Relaxed point defects in SnHfO3 (R-3)

Each is one defect in a periodic cell, named by the atoms that it adds and removes. Nearby atoms may have rearranged, and its site needn't be the most stable one. Unless it was free, the lattice is the bulk crystal's, which may come from another functional.

O in place of one Hf atom (Hf11O37Sn12, charge +1, atomic moments summing to 0.8 μB), loosely relaxed in r2SCAN+rVV10:
60
Lattice="-2.6881 -7.7599 6.7955 -8.0643 1.552 6.7955 -8.0643 -1.552 -6.7955" pbc="T T T"
Sn -8.021 -1.632 -4.611
Sn -8.156 -4.687 -2.124
O -7.218 -3.223 -1.17
O -4.507 -1.535 -1.174
O -9.852 -4.586 -0.854
O -12.288 -3.072 -0.897
O -9.922 -1.441 -0.867
Hf -5.675 -2.953 -0.02
Hf -13.328 -1.63 0.047
Hf -2.749 -1.6 -0.011
Hf -10.747 -6.183 0.107
O -8.884 -1.15 0.168
Hf -10.449 -3.087 0.456
O -3.652 -3.122 0.961
O -0.946 -1.614 1.043
O -9.173 0.058 0.952
O -6.19 -4.71 1.103
O -14.374 -3.064 1.1
O -14.195 -0.036 1.13
O -3.5 -0.01 1.096
O -11.648 -7.729 1.158
O -8.975 -6.422 1.159
O -11.591 -4.654 1.224
O -6.152 -1.522 1.2
O -11.64 -1.571 1.303
O -9.027 -3.531 1.754
Sn -5.397 0.062 2.143
Sn -13.514 -4.675 2.2
Sn -7.875 -5.074 2.265
Sn -10.972 0.166 2.272
Sn -13.522 -7.729 4.511
Sn -7.828 -7.626 4.542
Sn -10.829 -3.023 4.579
Sn -5.193 -3.021 4.721
O -9.721 -7.49 5.101
O -12.531 -6.156 5.511
O -7.018 -6.101 5.645
O -15.227 -4.76 5.645
O -9.821 -4.676 5.588
O -9.792 -1.446 5.632
O -15.262 -7.808 5.702
O -4.548 -7.759 5.696
O -17.926 -6.144 5.724
O -7.164 -3.088 5.681
O -12.668 -3.024 5.67
O -7.047 -0.035 5.723
O -4.4 -4.691 5.789
Hf -10.661 -6.37 6.425
Hf -16.131 -6.262 6.73
Hf -13.377 -4.62 6.663
Hf -8.069 -4.641 6.718
Hf -8.053 -1.525 6.738
Hf -5.33 -6.223 6.852
O -9.017 -6.232 7.664
O -11.614 -4.828 7.682
O -14.374 -6.095 7.828
O -8.907 -3.112 7.806
O -6.348 -4.739 7.893
Sn -10.813 -3.185 8.776
Sn -10.75 -6.21 11.443

O in place of one Hf atom (Hf11O37Sn12, charge -3, atomic moments summing to 0.8 μB), loosely relaxed in r2SCAN+rVV10:
60
Lattice="-2.6881 -7.7599 6.7955 -8.0643 1.552 6.7955 -8.0643 -1.552 -6.7955" pbc="T T T"
Sn -7.894 -1.679 -4.677
Sn -8.21 -4.609 -2.081
O -9.855 -1.525 -1.714
O -4.543 -1.599 -1.06
O -9.866 -4.421 -0.759
O -7.49 -3.062 -0.828
Hf -13.107 -1.845 -0.222
Hf -5.692 -2.978 0.074
Hf -9.499 -2.363 0.053
Hf -2.798 -1.657 0.074
Hf -10.776 -5.973 0.179
O -11.375 -2.05 0.666
O -9.019 -0.333 0.741
O -14.328 -3.12 0.909
O -14.136 -0.218 0.94
O -11.563 -7.865 1.015
O -3.671 -3.191 1.023
O -8.962 -6.435 1.138
O -6.152 -4.763 1.072
O -3.506 -0.034 1.15
O -6.074 -1.617 1.392
O -11.828 -5.059 1.479
O -8.832 -3.366 1.709
Sn -5.453 0.106 2.25
Sn -7.851 -4.99 2.257
Sn -13.673 -4.709 2.271
Sn -10.325 0.295 2.306
Sn -13.523 -7.729 4.274
Sn -7.827 -7.707 4.505
Sn -5.539 -3.4 4.484
Sn -10.867 -3.069 4.533
O -9.705 -7.577 5.194
O -4.852 -1.649 5.18
O -12.542 -6.178 5.454
O -9.892 -4.745 5.538
O -15.243 -7.841 5.599
O -17.893 -6.153 5.647
O -7.367 -3.18 5.573
O -12.777 -2.984 5.609
O -7.203 -0.043 5.598
O -4.657 -7.793 5.722
O -7.022 -6.142 5.679
O -15.28 -4.759 5.663
O -9.865 -1.477 5.655
O -4.406 -4.731 5.786
Hf -10.774 -6.579 6.466
Hf -13.4 -4.663 6.57
Hf -8.207 -4.74 6.669
Hf -8.052 -1.583 6.698
Hf -16.068 -6.354 6.772
Hf -5.352 -6.197 6.95
O -11.643 -4.853 7.58
O -9.098 -6.284 7.661
O -14.287 -6.127 7.797
O -8.928 -3.146 7.788
O -9.003 -0.117 7.83
O -6.462 -4.759 7.874
Sn -10.843 -3.335 8.811
O -11.335 -6.371 9.902
Sn -10.855 -6.178 11.763

O in place of one Hf atom (Hf11O37Sn12, charge -5, atomic moments summing to 0.8 μB), loosely relaxed in r2SCAN+rVV10:
60
Lattice="-2.6881 -7.7599 6.7955 -8.0643 1.552 6.7955 -8.0643 -1.552 -6.7955" pbc="T T T"
Sn -7.906 -1.688 -4.705
Sn -8.166 -4.647 -2.078
O -9.883 -1.515 -1.819
O -9.771 -7.477 -1.045
O -4.535 -1.643 -1.017
O -7.458 -3.061 -0.87
O -9.862 -4.414 -0.803
Hf -13.16 -1.808 -0.284
Hf -9.524 -2.373 -0.031
Hf -2.774 -1.651 0.04
Hf -5.693 -2.981 0.114
Hf -10.724 -5.973 0.181
O -11.406 -2.054 0.577
O -9.097 -0.395 0.666
O -14.313 -3.115 0.883
O -14.168 -0.198 0.914
O -11.573 -7.862 1.044
O -6.153 -4.72 1.138
O -3.637 -3.171 1.06
O -8.961 -6.387 1.209
O -3.46 -0.039 1.153
O -6.059 -1.584 1.41
O -11.822 -5.064 1.5
O -8.84 -3.288 1.619
Sn -13.671 -4.729 2.239
Sn -10.553 0.055 2.242
Sn -5.37 0.116 2.259
Sn -7.92 -4.882 2.404
Sn -13.524 -7.641 4.311
Sn -5.463 -3.381 4.441
Sn -7.887 -7.785 4.477
Sn -10.897 -3.117 4.572
O -4.818 -1.603 5.135
O -9.725 -7.554 5.304
O -12.534 -6.139 5.545
O -15.265 -7.78 5.606
O -9.896 -4.749 5.583
O -7.327 -3.201 5.562
O -7.198 -0.091 5.557
O -4.62 -7.822 5.703
O -7.028 -6.194 5.672
O -15.226 -4.719 5.713
O -12.777 -2.987 5.658
O -9.871 -1.524 5.655
O -4.385 -4.717 5.801
Hf -10.792 -6.587 6.589
Hf -8.176 -4.766 6.639
Hf -13.393 -4.638 6.706
Hf -8.032 -1.587 6.651
Hf -16.117 -6.287 6.803
Hf -5.31 -6.22 6.881
O -11.598 -4.788 7.638
O -9.079 -6.26 7.732
O -14.299 -6.126 7.849
O -6.435 -4.793 7.85
O -8.875 -3.162 7.785
O -8.984 -0.15 7.824
Sn -10.764 -3.28 8.83
O -11.622 -6.7 9.792
Sn -10.808 -6.158 11.522

O in place of one Sn atom (Hf12O37Sn11, charge -2), loosely relaxed in r2SCAN+rVV10:
60
Lattice="-2.6881 -7.7599 6.7955 -8.0643 1.552 6.7955 -8.0643 -1.552 -6.7955" pbc="T T T"
Sn -8.205 -4.793 -2.209
O -7.199 -3.085 -1.246
O -9.903 -1.606 -1.195
O -4.429 -1.605 -1.194
O -9.995 -4.669 -1.075
O -12.606 -2.978 -0.952
O -9.865 -7.684 -0.911
Hf -5.404 -3.09 -0.185
Hf -8.101 -1.552 -0.196
Hf -10.784 -3.094 -0.016
Hf -2.687 -1.572 0.092
Hf -10.814 -6.215 0.165
Hf -13.483 -1.531 0.308
O -6.356 -1.612 0.915
O -6.227 -4.635 0.956
O -3.743 -3.118 1.007
O -8.96 -3.011 0.997
O -8.879 -0.001 0.958
O -11.542 -1.596 1.135
O -14.75 0.005 1.076
O -3.655 -0.022 1.088
O -8.987 -6.176 1.215
O -11.58 -4.553 1.171
O -11.932 -7.336 1.326
O -14.389 -3.115 1.262
O -1.185 -1.953 1.28
O -13.449 0.007 1.815
Sn -5.522 -0.027 2.1
Sn -7.992 -4.524 2.158
Sn -10.637 0.046 2.173
Sn -13.429 -4.799 2.254
Sn -8.001 -7.712 4.522
Sn -10.717 -3.008 4.521
Sn -13.685 -7.8 4.596
Sn -5.391 -3.044 4.696
O -9.953 -7.757 5.529
O -12.645 -3.109 5.541
O -12.595 -6.196 5.594
O -9.846 -4.712 5.551
O -7.095 -6.131 5.671
O -7.255 -3.073 5.727
O -9.819 -1.482 5.698
O -15.315 -4.808 5.756
O -4.488 -4.668 5.775
O -15.414 -7.766 5.893
O -4.455 -7.745 5.909
O -7.163 -0.071 5.892
Hf -10.794 -6.206 6.628
Hf -13.484 -4.656 6.666
Hf -8.094 -4.664 6.69
Hf -5.379 -6.192 6.935
Hf -8.117 -1.545 6.965
Hf -16.171 -6.232 7.071
O -9.059 -6.198 7.74
O -11.69 -4.702 7.726
O -14.25 -6.071 7.911
O -6.454 -4.708 7.921
O -8.988 -3.221 7.855
Sn -10.826 -3.128 8.912
Sn -10.692 -6.211 11.594

Hf in place of one O atom (Hf13O35Sn12, charge +2), loosely relaxed in r2SCAN+rVV10:
60
Lattice="-2.6881 -7.7599 6.7955 -8.0643 1.552 6.7955 -8.0643 -1.552 -6.7955" pbc="T T T"
Sn -8.046 -1.486 -4.597
Sn -8.163 -4.613 -2.296
O -7.141 -3.102 -1.193
O -9.961 -7.729 -1.102
O -9.964 -4.606 -1.072
O -12.545 -3.037 -1.131
O -9.902 -1.572 -1.117
O -4.455 -1.642 -1.111
Hf -13.549 -1.607 -0.185
Hf -8.041 -1.54 -0.226
Hf -10.86 -6.157 0.026
Hf -10.771 -3.068 -0.012
Hf -5.411 -3.138 -0.013
Hf -2.766 -1.535 0.127
O -9.024 -6.272 0.999
O -6.27 -4.71 1.024
O -6.339 -1.625 0.968
O -8.649 -0.056 1.038
O -11.745 -7.646 1.133
O -11.615 -4.588 1.107
O -3.698 -3.085 1.128
O -14.398 -2.968 1.111
O -9.022 -2.915 1.08
O -11.846 -1.559 1.127
O -3.638 0.026 1.129
O -1.022 -1.575 1.211
Sn -8.099 -4.65 2.138
Sn -13.479 -4.605 2.223
Hf -11.948 0.048 2.189
Sn -5.527 -0.039 2.201
Sn -9.148 -0.85 2.969
Sn -13.471 -7.762 4.511
Sn -10.746 -3.069 4.644
Sn -5.51 -3.14 4.59
Sn -7.981 -7.741 4.662
O -9.871 -7.717 5.539
O -15.217 -4.726 5.581
O -15.386 -7.751 5.669
O -12.56 -6.227 5.718
O -7.186 -6.125 5.706
O -9.846 -4.676 5.698
O -4.532 -4.697 5.736
O -12.621 -3.146 5.675
O -4.648 -7.747 5.78
O -7.292 -3.024 5.784
O -9.885 -1.469 5.812
O -7.3 0.068 5.828
Hf -16.231 -6.116 6.559
Hf -13.446 -4.673 6.719
Hf -10.761 -6.204 6.771
Hf -8.112 -4.615 6.825
Hf -5.45 -6.185 6.883
Hf -8.165 -1.532 6.948
O -11.735 -4.738 7.843
O -14.496 -6.167 7.885
O -9.026 -6.133 7.881
O -6.356 -4.655 7.919
O -8.97 -3.108 7.967
Sn -10.858 -3.16 9.031
Sn -10.959 -6.188 11.435

Hf in place of one O atom (Hf13O35Sn12, charge +4), loosely relaxed in r2SCAN+rVV10:
60
Lattice="-2.6881 -7.7599 6.7955 -8.0643 1.552 6.7955 -8.0643 -1.552 -6.7955" pbc="T T T"
Sn -7.829 -1.498 -4.807
Sn -8.18 -4.416 -2.236
O -12.432 -3.111 -1.163
O -9.967 -4.598 -0.995
O -7.082 -3.073 -1.031
O -4.435 -1.693 -0.947
O -9.838 -1.579 -0.918
Hf -13.477 -1.637 -0.407
Hf -10.854 -6.154 0.034
Hf -10.762 -3.074 0.142
Hf -8.019 -1.631 0.093
Hf -5.366 -3.199 0.156
Hf -2.728 -1.562 0.226
O -9.006 -6.462 0.904
O -14.358 -2.91 0.987
O -11.667 -7.744 1.12
O -6.251 -4.826 1.064
O -11.998 -1.49 1.15
O -11.622 -4.648 1.166
O -8.99 -3.097 1.163
O -6.276 -1.687 1.176
O -0.891 -1.527 1.189
O -8.545 0.005 1.185
O -3.611 0.006 1.224
O -3.596 -3.134 1.252
Hf -12.672 0.121 2.017
Sn -8.103 -4.864 2.145
Sn -13.528 -4.549 2.211
Sn -5.52 0.035 2.252
Sn -13.295 -7.906 4.488
Sn -5.438 -3.231 4.577
Sn -10.736 -2.969 4.626
Sn -7.961 -7.876 4.78
O -15.329 -7.775 5.436
O -15.194 -4.646 5.441
O -18.087 -6.167 5.537
O -12.532 -6.263 5.646
O -9.858 -7.837 5.651
O -9.884 -4.617 5.744
O -7.274 -3.05 5.724
O -7.275 0.042 5.67
O -4.664 -7.778 5.823
O -7.181 -6.202 5.752
O -4.524 -4.764 5.76
O -12.525 -3.173 5.823
O -9.86 -1.416 5.809
Hf -16.225 -6.123 6.235
Hf -10.692 -6.253 6.607
Hf -13.487 -4.715 6.629
Hf -8.085 -4.624 6.816
Hf -5.447 -6.214 6.946
Hf -8.114 -1.547 6.869
O -14.693 -6.204 7.713
O -9.042 -6.1 7.857
O -6.35 -4.666 7.929
O -11.941 -5.136 8.025
O -8.895 -3.077 7.964
Sn -10.722 -3.19 9.072
Sn -12.497 -6.841 9.237
Sn -10.994 -6.217 11.532

Hf in place of one O atom (Hf13O35Sn12, charge +6), loosely relaxed in r2SCAN+rVV10:
60
Lattice="-2.6881 -7.7599 6.7955 -8.0643 1.552 6.7955 -8.0643 -1.552 -6.7955" pbc="T T T"
Sn -7.888 -1.501 -4.88
Sn -8.118 -4.384 -2.289
O -12.426 -3.194 -1.303
O -9.942 -4.68 -1.078
O -7.061 -3.06 -1.048
O -9.817 -1.594 -1.002
O -4.435 -1.699 -0.923
Hf -13.42 -1.774 -0.498
Hf -10.881 -6.186 0.008
Hf -10.694 -3.151 0
Hf -8.019 -1.623 0.066
Hf -5.389 -3.19 0.188
Hf -2.777 -1.563 0.289
O -9.011 -6.481 0.849
O -6.28 -4.854 1.048
O -14.315 -2.875 0.99
O -11.984 -1.489 1.023
O -11.607 -4.64 1.087
O -8.99 -3.117 1.087
O -11.701 -7.734 1.184
O -6.298 -1.673 1.18
O -8.544 0.012 1.15
O -3.625 -3.14 1.296
O -0.946 -1.529 1.31
O -3.659 0.018 1.261
Sn -8.145 -4.873 2.134
Hf -12.327 0.043 2.131
Sn -13.477 -4.527 2.201
Sn -5.575 0.055 2.264
Sn -13.347 -7.874 4.5
Sn -5.528 -3.351 4.538
Sn -10.71 -2.898 4.653
Sn -7.933 -7.862 4.796
O -15.146 -4.621 5.381
O -15.421 -7.783 5.523
O -18.092 -6.222 5.541
O -9.856 -7.832 5.597
O -12.556 -6.269 5.663
O -4.541 -4.826 5.75
O -9.895 -4.573 5.746
O -7.208 -6.172 5.777
O -12.503 -3.157 5.844
O -7.298 -3.005 5.775
O -7.288 0.13 5.82
O -4.681 -7.781 5.89
O -9.839 -1.37 5.87
Hf -16.199 -6.03 6.164
Hf -10.677 -6.248 6.544
Hf -13.443 -4.676 6.627
Hf -8.11 -4.587 6.86
Hf -8.12 -1.532 6.95
Hf -5.51 -6.202 6.98
O -14.772 -6.306 7.717
O -9.078 -6.089 7.848
O -6.36 -4.637 7.948
O -11.932 -5.122 8.021
O -8.906 -3.053 8.028
Sn -10.737 -3.174 9.119
Sn -12.335 -6.759 9.253
Sn -11.041 -6.249 11.62

Hf in place of one O atom (Hf13O35Sn12, charge -2), loosely relaxed in r2SCAN+rVV10:
60
Lattice="-2.6881 -7.7599 6.7955 -8.0643 1.552 6.7955 -8.0643 -1.552 -6.7955" pbc="T T T"
Sn -6.677 -1.596 -4.412
Sn -8.181 -4.671 -2.348
O -9.87 -1.527 -1.293
O -10.031 -4.593 -1.218
O -7.17 -3.157 -1.211
O -12.598 -2.986 -1.169
O -4.414 -1.666 -1.026
O -10.037 -7.731 -0.939
Hf -8.027 -1.516 -0.343
Hf -10.777 -3.01 -0.16
Hf -5.418 -3.147 -0.076
Hf -13.564 -1.616 0.009
Hf -10.923 -6.107 0.076
Hf -2.767 -1.565 0.305
O -9.024 -6.047 0.927
O -9.008 -2.917 0.913
O -6.383 -1.651 0.929
O -8.681 -0.048 0.919
O -6.271 -4.715 1
O -11.692 -1.542 0.993
O -11.597 -4.436 1.054
O -14.383 -3.188 1.069
O -3.788 -3.173 1.163
O -3.69 0.019 1.223
O -11.976 -7.164 1.339
O -1.242 -2.015 1.438
Sn -8.114 -4.523 2.079
Sn -13.406 -4.704 2.214
Sn -5.672 -0.042 2.187
Hf -11.944 0.068 2.181
Sn -9.092 -0.691 2.962
Sn -7.766 -7.814 4.517
Sn -13.654 -7.73 4.494
Sn -5.545 -3.123 4.614
Sn -10.762 -2.959 4.594
O -9.767 -7.714 5.49
O -12.591 -6.219 5.614
O -15.246 -4.781 5.584
O -9.874 -4.668 5.583
O -12.628 -3.146 5.629
O -15.534 -7.747 5.707
O -4.589 -4.676 5.738
O -7.36 -3.052 5.727
O -7.121 -6.105 5.758
O -9.9 -1.449 5.817
O -7.339 0.036 5.982
O -4.532 -7.753 6.081
Hf -10.772 -6.209 6.623
Hf -16.289 -6.12 6.737
Hf -13.5 -4.69 6.679
Hf -8.126 -4.653 6.73
Hf -5.456 -6.165 7.038
Hf -8.22 -1.568 7.046
O -9.098 -6.151 7.818
O -14.458 -6.112 7.822
O -11.735 -4.772 7.761
O -9.047 -3.23 7.927
O -6.493 -4.638 7.976
Sn -10.875 -3.237 8.997
Sn -10.963 -6.224 11.607

Hf in place of one O atom (Hf13O35Sn12, charge +3, atomic moments summing to 0.5 μB), loosely relaxed in r2SCAN+rVV10:
60
Lattice="-2.6881 -7.7599 6.7955 -8.0643 1.552 6.7955 -8.0643 -1.552 -6.7955" pbc="T T T"
Sn -8.092 -1.505 -4.619
Sn -8.166 -4.608 -2.287
O -7.149 -3.094 -1.187
O -9.961 -7.739 -1.074
O -12.516 -3.062 -1.146
O -9.894 -1.584 -1.115
O -4.464 -1.65 -1.135
O -9.937 -4.617 -1.019
Hf -13.52 -1.645 -0.236
Hf -8.036 -1.531 -0.231
Hf -10.753 -3.08 0.012
Hf -5.416 -3.14 -0.006
Hf -10.855 -6.168 0.063
Hf -2.777 -1.541 0.097
O -9.014 -6.306 1.028
O -6.28 -4.709 1.035
O -6.337 -1.616 0.968
O -11.609 -4.59 1.127
O -3.695 -3.083 1.115
O -14.393 -2.952 1.091
O -9.022 -2.872 1.13
O -11.862 -1.55 1.134
O -8.644 -0.048 1.051
O -3.646 0.018 1.12
O -11.756 -7.669 1.156
O -1.031 -1.566 1.203
Sn -8.095 -4.672 2.155
Sn -13.493 -4.597 2.224
Hf -12.019 0.047 2.2
Sn -5.514 -0.022 2.186
Sn -9.141 -0.889 2.909
Sn -13.468 -7.757 4.531
Sn -5.487 -3.177 4.584
Sn -7.996 -7.727 4.659
Sn -10.774 -3.085 4.656
O -9.886 -7.709 5.534
O -15.211 -4.713 5.578
O -15.379 -7.751 5.676
O -12.57 -6.229 5.738
O -7.187 -6.118 5.697
O -9.851 -4.667 5.696
O -12.633 -3.153 5.687
O -4.656 -7.744 5.765
O -4.511 -4.707 5.75
O -7.289 -3.012 5.761
O -9.881 -1.463 5.788
O -7.287 0.084 5.815
Hf -16.21 -6.094 6.533
Hf -13.436 -4.669 6.75
Hf -10.757 -6.19 6.772
Hf -8.107 -4.599 6.819
Hf -5.46 -6.187 6.876
Hf -8.161 -1.523 6.926
O -14.515 -6.181 7.896
O -9.017 -6.127 7.864
O -11.729 -4.734 7.856
O -6.354 -4.65 7.907
O -8.959 -3.091 7.954
Sn -10.842 -3.14 9.03
Sn -10.958 -6.17 11.432

Hf in place of one O atom (Hf13O35Sn12, charge +1, atomic moments summing to 0.6 μB), loosely relaxed in r2SCAN+rVV10:
60
Lattice="-2.6881 -7.7599 6.7955 -8.0643 1.552 6.7955 -8.0643 -1.552 -6.7955" pbc="T T T"
Sn -8.033 -1.509 -4.619
Sn -8.163 -4.62 -2.269
O -7.136 -3.092 -1.188
O -12.552 -3.032 -1.166
O -9.998 -4.614 -1.099
O -4.464 -1.645 -1.117
O -9.914 -1.547 -1.098
O -9.934 -7.691 -1.034
Hf -13.557 -1.598 -0.213
Hf -8.055 -1.548 -0.184
Hf -10.844 -6.157 0.038
Hf -10.791 -3.062 -0.012
Hf -5.409 -3.141 -0.007
Hf -2.761 -1.537 0.101
O -9.02 -6.239 1.048
O -9.007 -3.005 0.992
O -6.338 -1.628 0.987
O -6.263 -4.7 1.066
O -11.632 -4.581 1.107
O -3.694 -3.07 1.125
O -14.415 -2.973 1.071
O -11.886 -1.605 1.119
O -8.637 -0.053 1.061
O -3.636 0.016 1.12
O -11.747 -7.641 1.151
O -1.018 -1.599 1.177
Sn -13.496 -4.589 2.203
Sn -8.106 -4.611 2.165
Hf -11.962 0.026 2.203
Sn -5.528 -0.038 2.205
Sn -9.179 -0.78 3.068
Sn -13.478 -7.741 4.526
Sn -7.989 -7.748 4.645
Sn -5.485 -3.154 4.576
Sn -10.777 -3.112 4.602
O -9.873 -7.729 5.55
O -15.209 -4.717 5.627
O -15.38 -7.728 5.68
O -12.564 -6.216 5.743
O -7.175 -6.137 5.697
O -9.835 -4.698 5.685
O -4.524 -4.7 5.738
O -12.649 -3.153 5.701
O -7.283 -3.042 5.747
O -4.63 -7.741 5.778
O -9.916 -1.501 5.788
O -7.299 0.077 5.79
Hf -16.23 -6.102 6.612
Hf -10.755 -6.211 6.778
Hf -13.443 -4.667 6.774
Hf -8.102 -4.624 6.808
Hf -5.433 -6.194 6.879
Hf -8.167 -1.531 6.879
O -14.492 -6.165 7.925
O -9.011 -6.137 7.876
O -11.706 -4.73 7.859
O -6.353 -4.659 7.907
O -8.95 -3.105 7.935
Sn -10.816 -3.143 9.036
Sn -10.963 -6.151 11.334

Hf in place of one O atom (Hf13O35Sn12, charge +5, atomic moments summing to 0.6 μB), relaxed in r2SCAN+rVV10:
60
Lattice="-2.6881 -7.7599 6.7955 -8.0643 1.552 6.7955 -8.0643 -1.552 -6.7955" pbc="T T T"
Sn -7.892 -1.51 -4.775
Sn -8.172 -4.379 -2.263
O -12.431 -3.152 -1.206
O -9.955 -4.634 -1.012
O -7.085 -3.056 -1.037
O -4.435 -1.69 -0.942
O -9.834 -1.592 -0.933
Hf -13.451 -1.708 -0.436
Hf -10.866 -6.179 0.038
Hf -10.727 -3.118 0.104
Hf -8.021 -1.621 0.098
Hf -5.38 -3.189 0.157
Hf -2.747 -1.569 0.246
O -9.001 -6.485 0.879
O -6.26 -4.838 1.038
O -14.344 -2.899 0.993
O -11.616 -4.655 1.148
O -8.986 -3.105 1.148
O -11.998 -1.481 1.106
O -11.681 -7.748 1.153
O -6.283 -1.679 1.181
O -0.913 -1.533 1.233
O -8.557 0.019 1.177
O -3.627 0.003 1.24
O -3.611 -3.141 1.257
Hf -12.524 0.12 2.045
Sn -8.102 -4.874 2.136
Sn -13.514 -4.551 2.216
Sn -5.534 0.042 2.26
Sn -13.317 -7.907 4.507
Sn -5.468 -3.288 4.564
Sn -10.716 -2.94 4.624
Sn -7.95 -7.866 4.791
O -15.183 -4.625 5.396
O -15.367 -7.78 5.49
O -18.091 -6.196 5.533
O -9.86 -7.837 5.63
O -12.536 -6.262 5.64
O -9.887 -4.602 5.74
O -7.279 -3.037 5.746
O -7.274 0.072 5.724
O -7.188 -6.192 5.762
O -4.527 -4.794 5.764
O -12.521 -3.153 5.807
O -9.847 -1.395 5.822
O -4.672 -7.781 5.851
Hf -16.213 -6.068 6.187
Hf -10.683 -6.25 6.579
Hf -13.462 -4.69 6.6
Hf -8.095 -4.612 6.834
Hf -8.117 -1.546 6.898
Hf -5.473 -6.215 6.964
O -14.705 -6.228 7.676
O -9.055 -6.101 7.853
O -6.355 -4.661 7.941
O -11.937 -5.112 8.011
O -8.901 -3.07 7.983
Sn -10.734 -3.184 9.082
Sn -12.435 -6.771 9.242
Sn -11.016 -6.239 11.575

Hf in place of one O atom (Hf13O35Sn12, charge -1, atomic moments summing to 0.6 μB), loosely relaxed in r2SCAN+rVV10:
60
Lattice="-2.6881 -7.7599 6.7955 -8.0643 1.552 6.7955 -8.0643 -1.552 -6.7955" pbc="T T T"
Sn -6.733 -1.573 -4.434
Sn -8.171 -4.657 -2.333
O -9.856 -1.537 -1.271
O -10.017 -4.593 -1.202
O -7.165 -3.148 -1.187
O -12.572 -2.995 -1.189
O -10.034 -7.742 -0.973
O -4.426 -1.653 -1.031
Hf -8.029 -1.525 -0.305
Hf -10.772 -3.02 -0.147
Hf -13.54 -1.619 -0.052
Hf -5.412 -3.147 -0.048
Hf -10.919 -6.116 0.067
Hf -2.754 -1.562 0.297
O -9.019 -6.063 0.909
O -6.367 -1.64 0.945
O -6.274 -4.709 1.021
O -14.382 -3.16 1.038
O -9.022 -2.898 0.968
O -11.707 -1.543 0.994
O -8.663 -0.051 0.96
O -11.607 -4.457 1.052
O -3.764 -3.156 1.172
O -3.692 0.02 1.216
O -11.945 -7.23 1.309
O -1.174 -1.938 1.392
Sn -8.125 -4.552 2.094
Sn -13.429 -4.669 2.202
Hf -12.011 0.049 2.191
Sn -5.641 -0.028 2.19
Sn -9.13 -0.771 2.943
Sn -13.608 -7.728 4.491
Sn -7.849 -7.785 4.61
Sn -5.532 -3.14 4.592
Sn -10.773 -2.987 4.61
O -9.798 -7.712 5.512
O -15.23 -4.766 5.578
O -9.882 -4.677 5.602
O -15.509 -7.741 5.677
O -12.594 -6.222 5.655
O -7.146 -6.137 5.732
O -4.589 -4.689 5.73
O -12.628 -3.151 5.659
O -7.354 -3.061 5.708
O -9.915 -1.45 5.816
O -4.57 -7.756 6.019
O -7.329 0.068 5.969
Hf -10.782 -6.202 6.671
Hf -16.283 -6.112 6.677
Hf -13.501 -4.69 6.714
Hf -8.125 -4.646 6.73
Hf -5.444 -6.168 7.027
Hf -8.21 -1.561 7.004
O -14.497 -6.123 7.844
O -9.079 -6.146 7.822
O -11.741 -4.767 7.798
O -6.474 -4.637 7.946
O -9.032 -3.21 7.912
Sn -10.853 -3.221 9.009
Sn -10.977 -6.224 11.575

Hf in place of one Sn atom (Hf13O36Sn11, charge +2), loosely relaxed in r2SCAN+rVV10:
60
Lattice="-2.6881 -7.7599 6.7955 -8.0643 1.552 6.7955 -8.0643 -1.552 -6.7955" pbc="T T T"
Hf -8.061 -1.549 -6.044
Sn -8.068 -4.648 -2.257
O -7.132 -3.048 -1.161
O -9.827 -1.604 -1.151
O -9.948 -4.686 -1.125
O -12.527 -3.034 -1.092
O -4.409 -1.612 -1.117
O -9.963 -7.942 -0.814
Hf -5.407 -3.12 -0.052
Hf -8.053 -1.542 -0.072
Hf -10.708 -3.081 -0.046
Hf -13.357 -1.571 0.044
Hf -10.77 -6.126 0.051
Hf -2.757 -1.615 0.053
O -6.201 -4.67 1.033
O -8.969 -3.046 1.03
O -6.302 -1.61 1.028
O -8.869 -0.001 1.045
O -8.977 -6.237 1.067
O -11.585 -4.616 1.095
O -14.358 -3.052 1.09
O -3.636 -3.096 1.093
O -11.631 -1.585 1.084
O -3.573 -0.006 1.078
O -11.721 -7.629 1.232
O -0.974 -1.673 1.227
O -14.185 0.003 1.22
Sn -13.443 -4.641 2.228
Sn -8.031 -4.628 2.175
Sn -10.674 0.017 2.185
Sn -5.436 -0.014 2.166
Sn -13.484 -7.766 4.534
Sn -8.061 -7.769 4.534
Sn -10.734 -3.047 4.548
Sn -5.36 -3.13 4.591
O -9.914 -7.76 5.62
O -12.527 -6.17 5.644
O -9.833 -4.697 5.64
O -12.6 -3.094 5.641
O -15.349 -7.758 5.701
O -7.094 -6.151 5.678
O -15.225 -4.735 5.667
O -4.439 -4.745 5.727
O -7.244 -3.066 5.692
O -9.799 -1.457 5.721
O -4.275 -7.759 5.994
O -7.274 0.182 5.987
Hf -10.762 -6.219 6.709
Hf -8.104 -4.678 6.726
Hf -13.407 -4.643 6.713
Hf -16.04 -6.176 6.843
Hf -5.443 -6.153 6.87
Hf -8.084 -1.632 6.862
O -9.002 -6.162 7.823
O -11.679 -4.73 7.83
O -14.319 -6.15 7.871
O -6.341 -4.675 7.882
O -8.921 -3.144 7.89
Sn -10.79 -3.17 8.984
Sn -10.767 -6.207 11.26
